BaLaAl2O6 (P4/mmm)

This crystal was modelled from BaLaFe2O6 (P4/mmm; itself a constructed crystal) by replacing Fe by Al.

The geometry is from r2SCAN (VASP, 520 eV cutoff) under symmetry constraints. Values from PBEsol (GPAW) and the machine-learned potential PET-OMat-S follow a separate relaxation.

Computing times, on virtual CPUs of a shared Intel Xeon server
Method | k-points | One run
r2SCAN (VASP) | 8×8×4 | not given
PBEsol (GPAW) | 8×8×4 | 2.6 min on 4 CPUs
MS-B86bl (VASP) | 8×8×4 | not given
MS2 (VASP) | 8×8×4 | not given
PET-OMat-S | n/a | under 1 s on 1 CPU
One run is the wall time to compute the 10-atom cell from scratch, at fixed geometry with those k-points, plus any analysis of its bands, orbitals and charges, which differs between methods.

The density of states is a broadened average over interpolated bands, and can be 20% or more from the value at the Fermi level itself.

Formation energy (eV/atom): r2SCAN gives −3.248, PBEsol gives −2.983
Volume per atom (Å³): r2SCAN gives 11.39, PBEsol gives 11.37, PET-OMat-S gives 11.71
Bulk modulus (GPa): PET-OMat-S gives 164
Density of states at E_F (states/eV per atom): r2SCAN gives 0.73, PBEsol gives 0.74

It has no band gap in r2SCAN, and the states at the Fermi level are mainly O p. The hybrid HSE06 in the program VASP has no result, as it failed a test of convergence.

At 0 K, PET-OMat-S finds no imaginary vibration in a supercell of 40 atoms.

The crystal is tetragonal (P4/mmm). Its primitive cell in POSCAR format:
BaLaAl2O6
1.0
3.8584 0 0
0 3.8584 0
0 0 7.6521
O Al Ba La
6 2 1 1
Direct
0.5 0.5 0
0.5 0.5 0.5
0 0.5 0.2662
0 0.5 0.7338
0.5 0 0.2662
0.5 0 0.7338
0.5 0.5 0.2522
0.5 0.5 0.7478
0 0 0
0 0 0.5